Relaxed crystal structures

Mn8Co (I4/mmm), relaxed in r2SCAN:
{"group": "I4/mmm", "cell": {"a": 9.041, "c": 3.096}, "sites": [["Mn", "8h", 0.3395, 0.3395, 0], ["Mn", "8i", 0.3294, 0, 0], ["Co", "2a", 0, 0, 0]]}
